Relaxed surfaces of Nd4N39Ti26 (C2/m)

Miller indices refer to the conventional cell with roughly a = 5.2 Å, b = 39.0 Å, c = 8.3 Å, beta = 90.2°. A slab's termination, or an adsorbate's site, needn't be the most stable one. Unless it was free, the lattice is the bulk crystal's, which may come from another functional.

A (001) slab (78 N, 8 Nd and 52 Ti atoms), relaxed in r2SCAN:
138
Lattice="5.2003 0 0 -2.6001 19.5217 0 0 0 32.0631" pbc="T T F"
Nd 2.629 7.507 8.122
Nd 2.638 16.549 8.15
N 4.321 1.477 9.632
N 1.723 3.02 9.619
N 1.746 6.098 9.592
N -0.924 7.519 9.615
N 1.749 8.938 9.592
N 1.721 12.016 9.631
N 1.751 15.098 9.606
N -0.92 16.511 9.642
N 1.745 17.937 9.628
N 4.314 4.558 9.653
N -0.882 10.479 9.663
N -0.88 13.552 9.671
N -0.882 19.468 9.69
Ti 3.473 2.988 10.441
Ti 0.854 4.468 10.447
Ti 3.456 0.026 10.467
Ti 0.867 1.525 10.461
Ti 0.854 10.546 10.458
Ti 3.473 12.018 10.465
Ti 0.855 13.486 10.466
Ti 3.484 5.93 10.659
Ti 0.818 7.508 10.662
Ti 3.483 9.082 10.66
Ti -1.718 14.952 10.675
Ti 0.819 16.514 10.686
Ti -1.706 18.105 10.715
N 0.013 3.032 11.823
N 0.016 12.009 11.848
N 2.6 1.506 11.863
N 2.584 4.543 11.877
N -0.032 6.046 11.897
N 2.541 7.521 11.941
N -0.029 8.993 11.899
N 2.589 10.495 11.883
N 2.592 13.521 11.89
N -0.027 15.026 11.914
N -0.036 17.978 11.93
N 2.583 19.496 11.897
N 2.548 16.494 11.96
Ti 4.292 1.469 13.112
Ti 1.742 2.99 13.13
Ti 4.317 4.495 13.201
Ti 1.707 5.986 13.233
Ti 1.708 9.014 13.236
Ti -0.884 10.506 13.209
Ti 1.731 12.014 13.154
Ti -0.887 13.526 13.217
Ti 1.696 18.039 13.237
Ti 1.716 0.014 13.341
Ti -0.885 7.502 13.276
Ti 1.713 15.016 13.268
Ti -0.881 16.521 13.302
N 3.455 0.024 14.082
N 0.833 1.558 14.115
N 3.492 3.012 14.1
N 0.823 4.456 14.13
N 0.821 10.557 14.14
N 3.491 12.008 14.128
N 0.822 13.455 14.147
N 3.418 6.042 14.18
N 0.884 7.511 14.197
N 3.422 8.982 14.183
N -1.773 15.035 14.201
N 0.887 16.504 14.217
N -1.776 17.982 14.209
Nd -0.01 2.922 15.963
Nd -0.001 12.02 16.005
Nd 2.546 7.502 16.058
Nd 2.556 16.6 16.1
N 1.659 3.018 17.846
N 4.321 1.539 17.854
N 4.319 4.487 17.862
N 1.724 6.067 17.917
N -0.945 7.514 17.935
N 1.724 8.965 17.923
N -0.876 10.54 17.88
N 1.662 12.011 17.866
N -0.873 13.48 17.883
N 1.723 15.066 17.933
N 1.712 17.963 17.948
N -0.947 16.509 17.963
N -0.909 19.498 17.981
Ti 0.829 19.508 18.722
Ti 0.849 1.483 18.826
Ti 3.426 3.001 18.762
Ti 0.832 4.505 18.795
Ti 3.432 5.996 18.846
Ti 0.838 10.508 18.827
Ti 3.43 12.02 18.787
Ti 0.839 13.536 18.83
Ti 0.815 7.508 18.909
Ti 3.429 9.015 18.854
Ti -1.772 15.027 18.862
Ti 0.803 16.532 18.933
Ti -1.747 18.053 18.951
N 2.581 1.543 20.133
N -0.002 3.028 20.104
N 2.573 4.496 20.149
N 0.004 12 20.122
N 5.163 0.026 20.166
N -0.046 6.001 20.173
N 2.529 7.513 20.215
N -0.043 9.026 20.18
N 2.575 10.528 20.165
N 2.577 13.475 20.166
N -0.039 14.978 20.186
N 2.532 16.49 20.24
N -0.055 18.015 20.2
Ti 4.252 1.416 21.348
Ti 1.726 3.008 21.378
Ti 4.263 4.57 21.388
Ti -0.937 10.44 21.403
Ti 1.728 12.013 21.401
Ti -0.939 13.592 21.404
Ti 1.691 6.036 21.597
Ti -0.928 7.504 21.598
Ti 1.691 8.976 21.605
Ti 1.692 15.054 21.616
Ti -0.928 16.534 21.622
Ti 1.679 17.997 21.602
Ti -0.91 19.495 21.597
N 3.428 0.053 22.373
N 0.8 1.584 22.435
N 3.466 3.01 22.421
N 3.425 5.97 22.392
N 0.825 7.505 22.432
N 3.427 9.043 22.4
N 3.469 12.002 22.448
N -1.768 14.964 22.41
N 0.823 16.502 22.444
N -1.776 18.044 22.431
N 0.794 4.424 22.457
N 0.796 10.584 22.471
N 0.799 13.424 22.471
Nd -0.093 2.973 23.913
Nd -0.083 12.015 23.941

A (001) slab (78 N, 8 Nd and 52 Ti atoms), relaxed in r2SCAN with the first 56 atoms held:
138
Lattice="5.2003 0 0 -2.6001 19.5217 0 0 0 30.2003" pbc="T T F"
N 3.482 0 12.222
N 0.858 1.549 12.302
N 3.52 3.016 12.297
N 0.857 4.474 12.306
N 3.453 6.055 12.303
N 0.92 7.512 12.301
N 3.454 8.974 12.303
N 0.854 10.548 12.303
N 3.52 12.009 12.301
N 0.853 13.467 12.303
N -1.743 15.048 12.306
N 0.92 16.505 12.297
N -1.742 17.972 12.302
Nd 0 2.928 14.169
Nd 2.6 7.5 14.169
Nd 0 12.021 14.169
Nd 2.6 16.593 14.169
N 4.342 1.549 16.036
N 1.68 3.016 16.04
N 4.343 4.474 16.032
N 1.747 6.055 16.034
N -0.92 7.512 16.037
N 1.746 8.974 16.035
N -0.854 10.548 16.035
N 1.68 12.009 16.037
N -0.853 13.467 16.034
N 1.743 15.048 16.032
N -0.92 16.505 16.04
N 1.742 17.972 16.036
N 1.719 0 16.116
Ti 3.461 0 16.856
Ti 0.881 1.474 17.023
Ti 3.44 3 16.976
Ti 0.859 4.506 16.967
Ti 3.463 5.987 16.98
Ti 0.842 7.504 16.977
Ti 3.462 9.022 16.977
Ti 0.862 10.5 16.977
Ti 3.443 12.018 16.977
Ti 0.863 13.534 16.98
Ti -1.741 15.015 16.967
Ti 0.839 16.522 16.976
Ti -1.719 18.048 17.023
N 5.187 0 18.305
N 2.586 1.527 18.305
N -0.014 3.036 18.305
N 2.586 4.525 18.305
N -0.014 6.024 18.305
N 2.586 7.517 18.305
N -0.014 9.014 18.305
N 2.586 10.507 18.305
N -0.014 12.004 18.305
N 2.586 13.498 18.305
N -0.014 14.997 18.305
N 2.586 16.485 18.305
N -0.014 17.994 18.305
N 1.745 6.008 7.85
N 1.744 9.012 7.849
N -0.856 10.509 7.849
N -0.855 13.514 7.85
N 1.74 0 7.868
N 4.347 1.503 7.857
N 1.746 3.004 7.858
N 4.345 4.511 7.854
N -0.853 7.51 7.852
N 1.747 12.012 7.852
N 1.745 15.011 7.854
N -0.854 16.518 7.858
N 1.746 18.019 7.857
Ti 3.478 0 8.648
Ti 0.884 7.511 8.649
Ti 3.475 9.007 8.649
Ti 0.875 10.515 8.649
Ti 3.484 12.011 8.649
Ti 0.876 1.506 8.674
Ti 3.487 3.008 8.655
Ti 0.877 4.508 8.654
Ti 3.476 6.016 8.654
Ti 0.876 13.506 8.654
Ti -1.723 15.014 8.654
Ti 0.887 16.514 8.655
Ti -1.724 18.015 8.674
N 0.013 0 10.079
N 2.602 1.51 10.089
N 0.015 3.015 10.058
N 2.613 4.513 10.088
N 0.012 6.012 10.088
N 2.612 7.512 10.067
N 0.012 9.011 10.088
N 2.612 10.511 10.088
N 0.012 12.009 10.067
N 2.612 13.51 10.088
N 0.012 15.009 10.088
N 2.615 16.507 10.058
N 0.002 18.012 10.089
Ti 4.326 1.48 11.292
Ti 1.769 3.002 11.328
Ti 4.335 4.528 11.336
Ti 1.731 5.987 11.323
Ti -0.837 7.513 11.323
Ti 1.733 9.028 11.322
Ti -0.867 10.494 11.322
Ti 1.763 12.009 11.323
Ti -0.869 13.535 11.323
Ti 1.735 14.994 11.336
Ti -0.831 16.52 11.328
Ti 1.726 18.042 11.292
Ti 1.739 0 11.433
Ti 4.272 1.464 19.535
Ti 1.672 18.057 19.535
Ti 1.743 3.022 19.557
Ti 4.304 4.553 19.559
Ti 1.706 6.013 19.556
Ti -0.855 7.525 19.569
Ti 1.705 9.041 19.573
Ti -0.895 10.481 19.573
Ti 1.746 11.997 19.569
Ti -0.894 13.509 19.556
Ti 1.704 14.969 19.559
Ti -0.857 16.5 19.557
Ti 1.706 0 19.764
N 3.445 0 20.498
N 0.826 1.566 20.63
N 3.504 3.022 20.6
N 0.822 4.46 20.614
N 3.421 6.064 20.618
N 0.913 7.508 20.626
N 3.424 8.958 20.632
N 0.824 10.563 20.632
N 3.513 12.014 20.626
N 0.821 13.458 20.618
N -1.779 15.062 20.614
N 0.904 16.5 20.6
N -1.774 17.956 20.63
Nd -0.038 3.037 22.125
Nd 2.563 16.485 22.125
Nd 2.585 7.495 22.156
Nd -0.015 12.027 22.156
